Relaxed structures: Fm-3m Pt(111) on P63mc InN(0001)B

7 cells of Pt(111) on 4 of InN(0001)B, with [12-3] along [11-20]; the film is strained by −3.8% and −3.8% in the plane and +5.2% along its normal. The learned potential PET-MAD placed the film on the substrate, for up to three pairs of terminations. DFT then relaxed up to 6 Å on each side of the interface, with the rest of the substrate held and the rest of the film rigid, and the same atoms of each slab alone.

The interface (32 In, 32 N and 42 Pt atoms), relaxed in r2SCAN+rVV10:
106
Lattice="7.0808 0 0 3.5404 6.1322 0 0 0 50.4" pbc="T T F"
N 1.773 3.069 7.235
In 3.386 2.135 8.387
In 7.241 2.138 8.386
In 8.854 4.931 8.385
N 5.313 1.023 8.862
In 5.312 5.112 9.022
N 1.772 1.009 9.336
N 3.554 4.098 9.336
N 7.07 4.101 9.334
In 5.312 1.023 11.187
In 1.77 1.05 11.485
In 3.516 4.074 11.485
In 7.105 4.076 11.483
N 3.585 2.019 12.073
N 7.036 2.022 12.073
N 5.311 5.111 12.096
N 8.85 5.161 12.074
In 3.54 2.044 14.25
In 7.081 2.044 14.25
In 5.311 5.11 14.25
In 8.851 5.11 14.25
N 1.77 1.022 14.945
N 5.311 1.022 14.945
N 3.54 4.088 14.945
N 7.081 4.088 14.945
In 1.77 1.022 17.112
In 5.311 1.022 17.112
In 3.54 4.088 17.112
In 7.081 4.088 17.112
N 3.54 2.044 17.806
N 7.081 2.044 17.806
N 5.311 5.11 17.806
N 8.851 5.11 17.806
In 3.54 2.044 19.973
In 7.081 2.044 19.973
In 5.311 5.11 19.973
In 8.851 5.11 19.973
N 1.77 1.022 20.668
N 5.311 1.022 20.668
N 3.54 4.088 20.668
N 7.081 4.088 20.668
In 1.77 1.022 22.835
In 5.311 1.022 22.835
In 3.54 4.088 22.835
In 7.081 4.088 22.835
N 3.54 2.044 23.529
N 7.081 2.044 23.529
N 5.311 5.11 23.529
N 8.851 5.11 23.529
In 7.034 2.017 25.689
In 3.547 2.096 25.689
In 5.359 5.075 25.689
In 8.854 5.107 25.688
N 1.773 1.018 26.189
N 5.258 1 26.438
N 7.128 4.046 26.437
N 3.554 4.143 26.438
In 1.777 1.015 28.307
In 5.143 0.973 28.626
In 7.214 3.954 28.626
In 3.592 4.256 28.626
N 7.045 1.824 29.032
N 3.383 2.182 29.031
N 5.524 5.172 29.032
Pt 7.338 1.375 31.035
Pt 2.85 2.166 31.035
Pt 5.776 5.655 31.031
Pt 4.824 0.411 31.246
Pt 7.868 3.963 31.246
Pt 3.27 4.825 31.245
Pt 5.324 3.063 31.485
Pt 1.785 1.003 33.349
Pt 6.347 0.137 33.632
Pt 2.293 3.617 33.624
Pt 7.335 5.388 33.628
Pt 4.304 1.861 33.701
Pt 6.865 2.755 33.699
Pt 4.808 4.528 33.7
Pt 3.281 0.69 35.982
Pt 8.358 2.432 35.983
Pt 3.793 3.321 36.046
Pt 6.33 4.198 36.049
Pt 8.855 5.071 36.022
Pt 4.309 5.958 35.989
Pt 5.823 1.563 36.05
Pt 4.802 0.378 38.39
Pt 7.331 1.254 38.39
Pt 2.779 2.13 38.39
Pt 5.308 3.006 38.39
Pt 7.837 3.882 38.39
Pt 3.285 4.758 38.39
Pt 5.814 5.634 38.39
Pt 6.318 0.08 40.767
Pt 1.766 0.956 40.767
Pt 4.295 1.832 40.767
Pt 6.823 2.708 40.767
Pt 2.272 3.584 40.767
Pt 4.8 4.46 40.767
Pt 7.329 5.337 40.767
Pt 3.279 0.665 43.193
Pt 5.808 1.541 43.193
Pt 8.337 2.417 43.193
Pt 3.785 3.293 43.193
Pt 6.314 4.169 43.193
Pt 8.842 5.045 43.193
Pt 4.29 5.921 43.193

The slab of P63mc InN(0001)B alone (32 In and 32 N atoms), relaxed in r2SCAN+rVV10:
64
Lattice="7.0808 0 0 3.5404 6.1322 0 0 0 35.84" pbc="T T F"
N 1.773 3.069 6.955
In 3.386 2.135 8.108
In 7.241 2.138 8.107
In 8.854 4.931 8.106
N 5.313 1.023 8.583
In 5.312 5.112 8.743
N 1.772 1.009 9.057
N 3.554 4.098 9.057
N 7.07 4.101 9.055
In 5.312 1.023 10.908
In 1.77 1.05 11.206
In 3.516 4.074 11.206
In 7.105 4.076 11.204
N 3.585 2.019 11.793
N 7.036 2.022 11.794
N 5.311 5.111 11.817
N 8.85 5.161 11.795
In 3.54 2.044 13.971
In 7.081 2.044 13.971
In 5.311 5.11 13.971
In 8.851 5.11 13.971
N 1.77 1.022 14.665
N 5.311 1.022 14.665
N 3.54 4.088 14.665
N 7.081 4.088 14.665
In 1.77 1.022 16.833
In 5.311 1.022 16.833
In 3.54 4.088 16.833
In 7.081 4.088 16.833
N 3.54 2.044 17.527
N 7.081 2.044 17.527
N 5.311 5.11 17.527
N 8.851 5.11 17.527
In 3.54 2.044 19.694
In 7.081 2.044 19.694
In 5.311 5.11 19.694
In 8.851 5.11 19.694
N 1.77 1.022 20.389
N 5.311 1.022 20.389
N 3.54 4.088 20.389
N 7.081 4.088 20.389
In 1.77 1.022 22.556
In 5.311 1.022 22.556
In 3.54 4.088 22.556
In 7.081 4.088 22.556
N 3.54 2.044 23.25
N 7.081 2.044 23.25
N 5.311 5.11 23.25
N 8.851 5.11 23.25
In 3.524 2.035 25.427
In 7.097 2.034 25.427
In 5.31 5.129 25.427
In 8.851 5.11 25.404
N 1.77 1.022 26.059
N 5.311 1.003 26.094
N 3.524 4.098 26.094
N 7.097 4.098 26.094
In 1.771 1.022 28.293
In 5.311 1.21 28.264
In 3.704 3.995 28.264
In 6.918 3.994 28.263
N 3.511 2.027 28.834
N 7.111 2.027 28.835
N 5.311 5.145 28.836

The strained slab of Fm-3m Pt(111) alone (42 Pt atoms), relaxed in r2SCAN+rVV10:
42
Lattice="7.0808 0 0 3.5404 6.1322 0 0 0 25.6" pbc="T T F"
Pt 3.44 0.407 6.816
Pt 5.969 1.283 6.816
Pt 1.417 2.159 6.816
Pt 3.946 3.035 6.816
Pt 6.475 3.911 6.816
Pt 9.004 4.787 6.816
Pt 4.452 5.663 6.816
Pt 4.763 0.665 9.237
Pt 7.292 1.541 9.237
Pt 2.74 2.417 9.237
Pt 5.269 3.293 9.237
Pt 7.797 4.169 9.237
Pt 3.245 5.045 9.237
Pt 5.774 5.921 9.237
Pt 3.525 0.139 11.622
Pt 6.054 1.015 11.622
Pt 1.502 1.891 11.622
Pt 4.031 2.767 11.622
Pt 6.56 3.643 11.622
Pt 9.089 4.519 11.622
Pt 4.537 5.395 11.622
Pt 4.859 0.378 14.018
Pt 7.388 1.254 14.018
Pt 2.836 2.13 14.018
Pt 5.364 3.006 14.018
Pt 7.893 3.882 14.018
Pt 3.341 4.758 14.018
Pt 5.87 5.634 14.018
Pt 6.374 0.08 16.394
Pt 1.822 0.956 16.394
Pt 4.351 1.832 16.394
Pt 6.88 2.708 16.394
Pt 2.328 3.584 16.394
Pt 4.857 4.46 16.394
Pt 7.386 5.336 16.394
Pt 3.335 0.664 18.82
Pt 5.864 1.54 18.82
Pt 8.393 2.416 18.82
Pt 3.841 3.292 18.82
Pt 6.37 4.168 18.82
Pt 8.899 5.044 18.82
Pt 4.347 5.92 18.82

The interface (32 In, 32 N and 42 Pt atoms), relaxed in r2SCAN+rVV10:
106
Lattice="7.0808 0 0 3.5404 6.1322 0 0 0 50.4" pbc="T T F"
In 1.82 0.994 7.465
In 5.258 0.995 7.469
In 7.084 4.152 7.468
N 7.08 2.046 7.786
N 3.538 2.089 7.785
N 5.274 5.089 7.782
N 8.891 5.092 7.782
In 3.54 2.089 9.941
In 5.272 5.088 9.94
In 8.889 5.09 9.939
In 7.081 2.046 10.068
N 1.778 1.018 10.644
N 5.302 1.019 10.643
N 7.082 4.099 10.644
N 3.539 4.089 10.689
In 1.77 1.022 12.822
In 5.311 1.022 12.822
In 3.54 4.088 12.822
In 7.081 4.088 12.822
N 3.54 2.044 13.516
N 7.081 2.044 13.516
N 5.311 5.11 13.516
N 8.851 5.11 13.516
In 3.54 2.044 15.684
In 7.081 2.044 15.684
In 5.311 5.11 15.684
In 8.851 5.11 15.684
N 1.77 1.022 16.378
N 5.311 1.022 16.378
N 3.54 4.088 16.378
N 7.081 4.088 16.378
In 1.77 1.022 18.545
In 5.311 1.022 18.545
In 3.54 4.088 18.545
In 7.081 4.088 18.545
N 3.54 2.044 19.239
N 7.081 2.044 19.239
N 5.311 5.11 19.239
N 8.851 5.11 19.239
In 3.54 2.044 21.407
In 7.081 2.044 21.407
In 5.311 5.11 21.407
In 8.851 5.11 21.407
N 1.77 1.022 22.101
N 5.311 1.022 22.101
N 3.54 4.088 22.101
N 7.081 4.088 22.101
In 7.086 4.088 24.194
In 1.822 1.046 24.296
In 5.275 1.05 24.296
In 3.545 4.036 24.295
N 7.091 2.067 24.88
N 5.334 5.097 24.878
N 8.837 5.101 24.874
N 3.548 2.043 25.146
In 7.103 2.155 27.013
In 5.408 5.049 27.009
In 8.77 5.064 27.004
In 3.556 2.044 27.517
N 1.668 0.946 27.73
N 5.453 0.959 27.727
N 3.541 4.226 27.731
N 7.096 4.094 27.99
In 0.013 0.001 28.979
Pt 7.085 4.16 30.06
Pt 3.063 0.673 30.774
Pt 2.554 3.284 30.845
Pt 5.085 2.413 30.882
Pt 7.611 1.621 31.045
Pt 9.028 5.857 31.043
Pt 4.685 5.012 31.067
Pt 6.674 5.387 33.179
Pt 2.617 1.892 33.293
Pt 0.591 0.158 33.395
Pt 5.144 1.038 33.37
Pt 7.165 2.81 33.365
Pt 4.638 3.64 33.392
Pt 9.194 4.517 33.37
Pt 2.817 0.584 35.711
Pt 2.309 3.203 35.741
Pt 6.862 4.101 35.713
Pt 7.372 1.457 35.773
Pt 4.842 2.33 35.773
Pt 4.335 4.958 35.76
Pt 8.882 5.837 35.751
Pt 0.37 0.117 38.149
Pt 4.922 0.993 38.149
Pt 2.393 1.869 38.149
Pt 6.945 2.745 38.149
Pt 4.416 3.621 38.149
Pt 8.968 4.497 38.149
Pt 6.439 5.373 38.149
Pt 1.885 0.415 40.526
Pt 6.437 1.291 40.526
Pt 3.909 2.167 40.526
Pt 8.46 3.043 40.526
Pt 5.932 3.919 40.526
Pt 3.403 4.795 40.526
Pt 7.955 5.671 40.526
Pt 3.399 0.706 42.952
Pt 7.95 1.582 42.952
Pt 5.422 2.458 42.952
Pt 2.893 3.334 42.952
Pt 7.445 4.21 42.952
Pt 4.916 5.086 42.952
Pt 9.468 5.962 42.952

The slab of P63mc InN(0001)B alone (32 In and 32 N atoms), relaxed in r2SCAN+rVV10:
64
Lattice="7.0808 0 0 3.5404 6.1322 0 0 0 34.56" pbc="T T F"
In 1.82 0.994 6.522
In 5.258 0.995 6.525
In 7.084 4.152 6.525
N 7.08 2.046 6.843
N 3.538 2.089 6.842
N 5.274 5.089 6.838
N 8.891 5.092 6.839
In 3.54 2.089 8.998
In 5.272 5.088 8.996
In 8.889 5.09 8.996
In 7.081 2.046 9.124
N 1.778 1.018 9.701
N 5.302 1.019 9.7
N 3.539 4.089 9.746
N 7.082 4.099 9.7
In 1.77 1.022 11.879
In 5.311 1.022 11.879
In 3.54 4.088 11.879
In 7.081 4.088 11.879
N 3.54 2.044 12.573
N 7.081 2.044 12.573
N 5.311 5.11 12.573
N 8.851 5.11 12.573
In 3.54 2.044 14.74
In 7.081 2.044 14.74
In 5.311 5.11 14.74
In 8.851 5.11 14.74
N 1.77 1.022 15.434
N 5.311 1.022 15.434
N 3.54 4.088 15.434
N 7.081 4.088 15.434
In 1.77 1.022 17.602
In 5.311 1.022 17.602
In 3.54 4.088 17.602
In 7.081 4.088 17.602
N 3.54 2.044 18.296
N 7.081 2.044 18.296
N 5.311 5.11 18.296
N 8.851 5.11 18.296
In 3.54 2.044 20.463
In 7.081 2.044 20.463
In 5.311 5.11 20.463
In 8.851 5.11 20.463
N 1.77 1.022 21.157
N 5.311 1.022 21.157
N 3.54 4.088 21.157
N 7.081 4.088 21.157
In 1.805 1.041 23.336
In 5.275 1.041 23.336
In 3.54 4.047 23.336
In 7.08 4.087 23.289
N 7.08 2.037 23.923
N 5.304 5.112 23.924
N 8.856 5.112 23.924
N 3.54 2.043 24.233
In 7.08 2.156 26.068
In 5.408 5.052 26.068
In 8.752 5.052 26.069
In 3.539 2.042 26.547
N 7.08 4.087 26.805
N 1.641 0.947 26.914
N 5.438 0.947 26.914
N 3.54 4.235 26.915
In 3.54 6.131 28.087
